Relaxed structures: I41md NbAs(001) on Pnma NiSi(001)

3 cells of NbAs(001) on 2 of NiSi(001), with [010] along [010]; the film is strained by −1.4% and −3.6% in the plane and +2.8% along its normal. The learned potential PET-MAD placed the film on the substrate, for up to three pairs of terminations. DFT then relaxed up to 6 Å on each side of the interface, with the rest of the substrate held and the rest of the film rigid, and the same atoms of each slab alone.

The strained slab of I41md NbAs(001) alone (12 As and 12 Nb atoms), relaxed in r2SCAN+rVV10:
24
Lattice="3.3285 0 0 0 10.218 0 0 0 23.04" pbc="T T F"
Nb 0.836 1.804 6.531
Nb 0.836 5.21 6.531
Nb 0.836 8.616 6.531
As 2.501 0.101 7.43
As 2.501 3.507 7.43
As 2.501 6.913 7.43
Nb 2.501 1.804 9.4
Nb 2.501 5.21 9.4
Nb 2.501 8.616 9.4
As 0.837 0.101 10.439
As 0.837 3.507 10.439
As 0.837 6.913 10.439
Nb 2.502 0.101 12.431
Nb 2.502 3.507 12.431
Nb 2.502 6.913 12.431
As 0.837 1.803 13.447
As 0.837 5.209 13.447
As 0.837 8.615 13.447
Nb 0.834 0.1 15.435
Nb 0.834 3.506 15.435
Nb 0.834 6.912 15.435
As 2.496 1.803 16.435
As 2.496 5.209 16.435
As 2.496 8.615 16.435
